Relaxed surfaces of Sr3Zn4Sn4 (Immm)

Miller indices refer to the conventional cell with roughly a = 4.6 Å, b = 4.7 Å, c = 27.3 Å. A slab's termination, or an adsorbate's site, needn't be the most stable one. Unless it was free, the lattice is the bulk crystal's, which may come from another functional.

A (017) slab (16 Sn, 12 Sr and 16 Zn atoms), relaxed in r2SCAN+rVV10 with the first 22 atoms held:
44
Lattice="4.5871 0 0 2.2935 21.0669 0 0 0 25.7377" pbc="T T F"
Zn 2.294 20.297 10.66
Zn 4.587 14.112 10.86
Sn 4.587 1.98 10.972
Sn 2.294 7.974 11.002
Sr 2.294 16.825 11.215
Sr 4.587 10.661 11.389
Sr 2.294 4.498 11.562
Sn 2.294 13.349 11.776
Sn 4.587 19.343 11.805
Zn 4.587 7.211 11.918
Zn 2.294 1.026 12.118
Zn 4.587 2.784 13.62
Zn 4.587 17.666 13.82
Sn 4.587 5.534 13.932
Sn 2.294 11.528 13.962
Sr 2.294 20.379 14.175
Sr 4.587 14.215 14.349
Sr 2.294 8.052 14.522
Sn 2.294 16.902 14.736
Sn 2.294 1.83 14.765
Zn 4.587 10.765 14.878
Zn 2.294 4.579 15.078
Sn 2.294 19.686 7.937
Sn 2.294 4.584 8.054
Zn 2.294 17.029 8.088
Sr 4.587 7.04 8.328
Zn 4.587 10.834 8.262
Sr 2.294 13.279 8.352
Sr 2.294 1.029 8.607
Sn 2.294 9.617 8.552
Sn 4.587 15.726 8.683
Zn 4.587 3.727 8.951
Zn 4.587 18.557 9.041
Zn 4.587 6.32 16.697
Zn 2.294 0.083 16.787
Sr 4.587 2.781 17.13
Sn 4.587 9.151 17.055
Sn 2.294 15.26 17.186
Sr 2.294 11.598 17.386
Sr 4.587 17.836 17.409
Zn 4.587 14.043 17.475
Zn 2.294 7.848 17.65
Sn 2.294 20.293 17.684
Sn 2.294 5.191 17.801

A (118) slab (20 Sn, 15 Sr and 20 Zn atoms), relaxed in r2SCAN+rVV10:
55
Lattice="6.514 0 0 3.1496 18.7481 0 0 0 28.161" pbc="T T F"
Zn 8.196 12.44 8.286
Sn 7.522 9.936 8.376
Sr 4.977 13.984 8.857
Sn 8.256 14.935 9.13
Sn 5.042 0.069 9.319
Sr 6.313 7.139 9.347
Zn 3.617 16.946 9.256
Zn 6.307 16.93 9.318
Sn 3.143 8.453 10.023
Sr 1.755 1.101 10.09
Zn 5.269 10.258 10.087
Sn 6.581 4.097 10.636
Zn 5.042 2.052 11.054
Sr 8.27 11.586 11.297
Sr 3.229 5.146 11.647
Zn 3.14 14.592 11.632
Zn 6.795 14.581 11.587
Sn 4.993 12.45 11.731
Sn 4.963 16.617 11.729
Zn 1.677 8.245 12.267
Sr 8.205 17.571 12.523
Sn 6.509 6.207 12.649
Sn 3.344 1.876 13.086
Sr 4.856 9.277 13.284
Zn 4.975 18.553 13.517
Sn 8.193 14.41 13.961
Sr 6.595 2.906 14.08
Zn 3.445 12.272 14.052
Zn 6.379 12.288 14.109
Sn 8.146 10.151 14.2
Zn 4.85 6.008 14.644
Sr 4.969 15.283 14.877
Sn 3.331 3.937 15.075
Sn 3.316 18.354 15.512
Sr 1.62 6.99 15.638
Zn 8.148 16.316 15.894
Sn 4.862 7.944 16.432
Sn 4.832 12.111 16.43
Sr 3.446 0.667 16.514
Zn 6.685 9.969 16.529
Zn 3.029 9.98 16.574
Sr 8.069 12.975 16.864
Zn 1.633 3.761 17.107
Sn 6.608 1.716 17.525
Sr 4.92 4.712 18.071
Zn 4.556 14.303 18.074
Sn 6.681 16.108 18.138
Sn 1.633 5.744 18.842
Zn 3.518 7.631 18.843
Sr 3.512 17.421 18.814
Zn 6.208 7.615 18.905
Sn 8.082 9.626 19.031
Sr 4.848 10.577 19.304
Sn 8.817 14.625 19.785
Zn 8.143 12.121 19.875

A (001) slab (8 Sn, 6 Sr and 8 Zn atoms), relaxed in r2SCAN+rVV10 with the first 8 atoms held:
22
Lattice="6.514 0 0 0.0537 6.5138 0 0 0 27.4192" pbc="T T F"
Sn 0 0 11.737
Sn 3.284 3.257 11.737
Zn 4.899 1.628 12.93
Zn 1.669 4.885 12.93
Sr 1.642 1.628 14.393
Sr 4.926 4.885 14.393
Sn 4.899 1.628 15.551
Sn 1.669 4.885 15.551
Zn 3.72 1.347 8.146
Zn 1.959 6.062 8.146
Sn 3.635 3.91 8.83
Sn 5.912 6.168 8.83
Sr 0.2 3.082 10.142
Sr 3.214 0.043 10.815
Zn 3.291 3.265 17.03
Zn 6.531 3.267 17.046
Zn 3.313 6.511 17.04
Zn 6.56 6.507 17.03
Sn 1.639 1.631 18.667
Sn 4.921 4.89 18.687
Sr 4.898 1.632 19.364
Sr 1.665 4.886 19.364

A (219) slab (28 Sn, 21 Sr and 28 Zn atoms), relaxed in r2SCAN+rVV10:
77
Lattice="10.3249 0 0 -3.1585 16.3485 0 0 0 27.693" pbc="T T F"
Zn 6.455 2.146 8.08
Sn 4.068 12.028 8.348
Sr 1.129 10.413 8.391
Sn 7.539 4.379 8.47
Sn 2.97 7.65 8.726
Zn 1.996 13.639 8.659
Sn 3.076 16.023 8.788
Sr 0.049 5.989 8.85
Zn 5.09 14.284 9.313
Sr 9.259 1.24 9.444
Zn 1.819 3.169 9.632
Zn 3.991 9.805 9.822
Sr 7.057 11.53 9.908
Sn -0.256 13.127 10.004
Zn -2.384 14.802 9.986
Sn 3.144 5.308 10.284
Sr 6.172 7.009 10.316
Sn -1.143 8.779 10.4
Sn 2.119 0.716 10.491
Zn 1.14 15.417 10.751
Sr 5.131 2.435 11.041
Zn 8.267 4.14 10.976
Zn -0.175 10.936 11.542
Zn 3.841 16.005 11.504
Sr 2.966 12.605 11.716
Sn 6.025 14.296 11.867
Sn -1.11 6.399 12.065
Sr 1.972 8.186 12.194
Sn 5.095 9.87 12.18
Zn 0.166 0.286 12.523
Sn 8.24 1.937 12.523
Sr 0.968 3.582 12.736
Zn 4.006 5.344 12.765
Zn 2.855 0.834 13.248
Zn 6.109 12.029 13.234
Sr -1.175 13.852 13.316
Sn 1.892 15.498 13.482
Sn 5.126 7.495 13.738
Sr 8.152 9.297 13.847
Sn 0.853 11.1 13.955
Sn 4.086 3.096 14.211
Zn 6.282 1.411 14.445
Sr 7.153 4.743 14.377
Zn -0.131 6.566 14.459
Zn 1.972 13.25 14.928
Sr 5.011 15.012 14.957
Sn 0.897 0.309 15.17
Zn 8.971 1.96 15.17
Sn 0.883 8.724 15.513
Sr 4.006 10.408 15.499
Sn 7.088 12.195 15.628
Sn -0.047 4.298 15.826
Sr 3.013 5.989 15.977
Zn 2.137 2.589 16.189
Zn 6.153 7.658 16.151
Zn -2.288 14.454 16.717
Sr 0.847 16.159 16.652
Zn 4.838 3.177 16.942
Sn 7.018 1.53 17.202
Sn 7.121 9.815 17.293
Sr -0.194 11.585 17.377
Sn 2.834 13.287 17.409
Zn 8.362 3.792 17.707
Sn 6.234 5.468 17.689
Sr -1.079 7.065 17.785
Zn 1.987 8.789 17.871
Zn 4.159 15.425 18.062
Sr -0.123 1.006 18.249
Zn 0.888 4.311 18.38
Sr 5.93 12.606 18.843
Sn 2.902 2.571 18.905
Zn 3.982 4.955 19.034
Sn 3.008 10.944 18.967
Sn -1.56 14.215 19.223
Sn 1.91 6.566 19.345
Sr 4.85 8.181 19.302
Zn 2.682 0.1 19.613

A (116) slab (32 Sn, 24 Sr and 32 Zn atoms), relaxed in r2SCAN+rVV10:
88
Lattice="13.028 0 0 -0.0805 16.6506 0 0 0 25.9487" pbc="T T F"
Sr 12.743 16.504 7.84
Sn 2.861 1.031 8.185
Zn 4.516 2.971 8.168
Sn 9.674 0.99 8.285
Zn 11.247 3.01 8.274
Sn 4.913 9.313 8.702
Sn 11.425 9.316 8.689
Sr 8.186 4.307 8.79
Sr 1.603 4.352 8.842
Zn 6.824 7.425 8.906
Sn 4.979 5.422 9.024
Zn 3.063 7.409 9.042
Zn 9.537 7.429 8.984
Zn 0.323 7.462 8.98
Sn 11.474 5.506 9.093
Sr 8.15 10.444 9.243
Sr 1.648 10.455 9.304
Sn -0.002 13.537 9.369
Sn 6.62 13.462 9.513
Zn 4.966 11.532 10.139
Zn 11.464 11.564 10.084
Sr 3.22 14.719 10.164
Sr 9.724 14.719 10.231
Zn 8.226 1.194 10.442
Zn 1.614 1.251 10.46
Sn 6.459 15.837 11.044
Sn -0.008 15.819 11.179
Sr 4.894 2.321 11.28
Sr 11.442 2.356 11.377
Sn 1.676 7.499 11.41
Sn 8.168 7.504 11.356
Zn 3.52 5.425 11.488
Zn 6.317 5.443 11.54
Zn 10.013 5.446 11.536
Zn 12.848 5.466 11.608
Sn 1.665 3.438 12.04
Sn 8.162 3.426 11.991
Sr 4.91 8.538 12.049
Sr 11.417 8.544 12.062
Sn 3.226 11.669 12.15
Sn 9.725 11.684 12.108
Zn 8.162 9.727 12.797
Zn 1.631 9.724 12.851
Sr -0.022 12.825 12.908
Sr 6.482 12.831 13.041
Zn 4.83 15.932 13.098
Zn 11.326 15.93 13.152
Sn 3.234 13.987 13.799
Sn 9.763 13.972 13.841
Sr 1.631 0.468 13.899
Sr 8.152 0.462 13.887
Sn 4.876 5.568 13.909
Sn 11.407 5.58 13.958
Zn 6.721 3.54 14.341
Zn 0.224 3.562 14.409
Zn 9.556 3.56 14.413
Sn 4.865 1.507 14.539
Zn 3.02 3.581 14.461
Sn 11.4 1.502 14.592
Sr 8.126 6.65 14.572
Sr 1.646 6.685 14.669
Sn 6.469 9.838 14.769
Sn 0.001 9.819 14.905
Zn 4.926 7.755 15.489
Zn 11.343 7.812 15.507
Sr 9.765 10.937 15.718
Sr 3.24 10.938 15.785
Zn 1.494 14.124 15.81
Zn 8.024 14.092 15.865
Sn 12.868 12.195 16.435
Sn 6.463 12.119 16.58
Sr 4.812 15.201 16.644
Sr 11.338 15.212 16.706
Zn 3.478 1.597 16.907
Sn 8.095 3.5 16.855
Sn 1.562 3.584 16.925
Zn 6.218 1.544 16.969
Zn 10.032 1.577 16.965
Zn 12.744 1.581 17.043
Sr 4.937 4.654 17.106
Sr 11.383 4.699 17.159
Sn 1.547 16.343 17.247
Sn 8.063 16.34 17.26
Zn 8.322 5.996 17.675
Sn 9.895 8.016 17.664
Zn 2.025 6.035 17.78
Sn 3.68 7.975 17.763
Sr 6.745 9.153 18.109

A (110) slab (16 Sn, 12 Sr and 16 Zn atoms), relaxed in r2SCAN+rVV10:
44
Lattice="6.514 0 0 -3.257 13.4824 0 0 0 28.4275" pbc="T T F"
Sn 4.985 5.474 7.661
Sr 1.685 4.26 7.89
Zn 5.047 2.905 8.185
Sn 3.171 1.371 9.173
Sn 0.092 12.028 9.22
Sr 3.206 13.47 9.363
Zn -0.047 6.641 9.505
Zn 3.423 6.574 9.549
Sn -1.588 8.425 10.699
Sr 1.652 9.441 10.804
Zn 1.586 2.639 10.853
Zn -1.515 11.03 10.964
Sr 4.899 3.98 11.159
Sn 1.651 5.291 11.158
Zn 3.512 6.812 12.549
Sn 3.214 12.078 12.538
Sr 3.272 0.065 12.572
Sn 0.079 1.432 12.648
Zn -0.195 6.788 12.556
Sn 1.666 8.221 13.999
Sr -1.595 9.456 14.094
Zn 4.944 2.63 14.248
Zn 1.651 10.852 14.18
Sr 1.676 4.027 14.333
Sn 4.928 5.262 14.428
Sn 0.002 12.05 15.78
Sn 3.38 1.404 15.89
Zn 0.276 6.695 15.871
Zn 3.082 6.67 15.879
Sr -3.191 13.418 15.855
Sn -1.57 8.192 17.27
Sr 1.695 9.503 17.268
Zn 1.596 2.452 17.463
Sr 4.942 4.042 17.623
Zn -1.506 10.844 17.574
Sn 1.669 5.057 17.728
Zn 0.127 6.841 18.922
Zn 3.172 6.909 18.878
Sr 3.388 0.013 19.064
Sn -0.012 1.454 19.207
Sn 3.423 12.112 19.255
Zn 1.548 10.577 20.243
Sr -1.605 9.222 20.537
Sn 1.609 8.008 20.767

A (127) slab (24 Sn, 18 Sr and 24 Zn atoms), relaxed in r2SCAN+rVV10:
66
Lattice="10.274 0 0 -1.0751 15.2974 0 0 0 26.1062" pbc="T T F"
Sr 2.243 4.255 7.907
Sn 3.058 0.666 8
Sn 6.33 8.538 7.96
Zn 4.985 2.312 8.261
Zn 4.171 7.124 8.288
Sr 5.014 14.227 8.569
Sn 5.493 4.821 8.812
Sn 8.291 12.497 8.779
Zn 7.69 6.418 8.867
Zn 6.247 10.884 9.192
Sr 9.264 9.288 9.301
Sr 8.294 3.138 9.583
Sn 1.97 7.56 9.626
Zn 1.168 1.331 9.687
Zn -0.211 5.918 9.684
Sn 8.162 15.09 9.914
Sr 0.995 13.373 10.15
Sn 3.985 11.557 10.356
Zn 3.364 5.432 10.772
Sn 1.134 3.761 10.887
Zn 2.052 9.916 10.897
Sr 4.148 2.146 11.331
Sr 5.137 8.325 11.267
Zn 7.219 0.379 11.491
Zn 6.069 5.016 11.56
Sn 8.212 6.73 11.61
Sn 4.104 14.042 11.88
Sr 7.132 12.374 12.202
Sn -0.034 10.648 12.347
Zn 9.408 4.487 12.594
Sn 7.248 2.769 12.704
Zn 8.27 9.043 12.862
Sr 1.048 7.291 12.993
Sr 0.027 1.178 13.113
Zn 2.004 14.723 13.244
Sn 4.101 5.7 13.402
Zn 1.941 3.982 13.513
Sn 0.034 13.117 13.759
Sr 3.142 11.392 13.904
Sn 6.17 9.724 14.226
Sn 3.137 1.738 14.496
Zn 5.28 3.452 14.546
Zn 4.13 8.089 14.615
Sr 6.212 0.143 14.839
Sr 7.202 6.322 14.775
Sn -0.059 4.707 15.219
Zn 8.222 13.849 15.209
Zn 7.985 3.037 15.335
Sn 6.289 12.209 15.75
Sr 9.279 10.392 15.956
Sn 2.112 8.676 16.192
Zn 1.286 2.55 16.423
Zn -0.093 7.137 16.42
Sn 9.379 0.908 16.48
Sr 3.055 5.33 16.523
Sr 1.01 14.477 16.806
Zn 4.027 12.881 16.914
Zn 3.659 2.05 17.24
Sn 5.856 3.647 17.294
Sn 1.983 11.269 17.327
Sr 5.26 9.538 17.537
Zn 7.178 1.344 17.819
Zn 6.364 6.156 17.845
Sn 8.291 7.802 18.106
Sn 3.944 15.227 18.147
Sr 9.106 4.213 18.199

A (011) slab (24 Sn, 18 Sr and 24 Zn atoms), relaxed in r2SCAN+rVV10 with the first 24 atoms held:
66
Lattice="9.1741 0 0 2.2935 13.6793 0 0 0 29.0754" pbc="T T F"
Sr 4.587 0.782 12.258
Sr 9.174 0.782 12.258
Sr 4.587 10.442 12.948
Sr 9.174 10.442 12.948
Zn 2.294 7.803 13.4
Zn 6.881 7.803 13.4
Sn 4.587 6.333 13.653
Sn 9.174 6.333 13.653
Zn 4.587 3.75 14.096
Zn 9.174 3.75 14.096
Sn 2.294 2.575 14.297
Sn 6.881 2.575 14.297
Sn 4.587 13.45 14.778
Sn 9.174 13.45 14.778
Zn 2.294 12.275 14.98
Zn 6.881 12.275 14.98
Sn 2.294 9.691 15.423
Sn 6.881 9.691 15.423
Zn 4.587 8.222 15.675
Zn 9.174 8.222 15.675
Sr 2.294 5.583 16.128
Sr 6.881 5.583 16.128
Sr 4.587 1.564 16.817
Sr 9.174 1.564 16.817
Sr 9.174 0.203 7.968
Sr 4.587 9.413 8.652
Sr 9.174 9.435 8.652
Sn 9.176 5.711 9
Sn 4.585 5.755 8.954
Zn 2.283 7.009 9.022
Zn 6.891 7.001 8.984
Zn 4.586 3.133 9.357
Zn 9.177 3.105 9.519
Sn 2.329 1.876 9.593
Sn 6.847 1.882 9.593
Sn 4.634 12.69 9.997
Sn 9.125 12.697 10
Zn 6.88 11.538 10.546
Zn 2.292 11.593 10.49
Sn 6.881 8.947 10.927
Sn 2.292 8.984 10.933
Zn 4.575 7.396 11.186
Zn 9.184 7.402 11.191
Sr 2.296 4.762 11.546
Sr 6.878 4.776 11.542
Sr 9.176 11.248 17.533
Sr 4.585 11.263 17.529
Zn 2.306 8.629 17.889
Zn 6.87 8.623 17.884
Sn 4.589 7.041 18.142
Sn 9.174 7.078 18.148
Zn 9.175 4.487 18.529
Zn 4.588 4.432 18.585
Sn 2.247 3.335 19.079
Sn 6.93 3.328 19.076
Sn 2.258 0.47 19.482
Sn 6.914 0.463 19.482
Zn 6.878 12.92 19.556
Zn 2.295 12.892 19.719
Zn 4.597 9.016 20.053
Zn 9.163 9.024 20.091
Sn 2.296 10.27 20.122
Sn 6.878 10.314 20.075
Sr 2.294 6.612 20.423
Sr 6.881 6.59 20.423
Sr 4.588 2.142 21.107
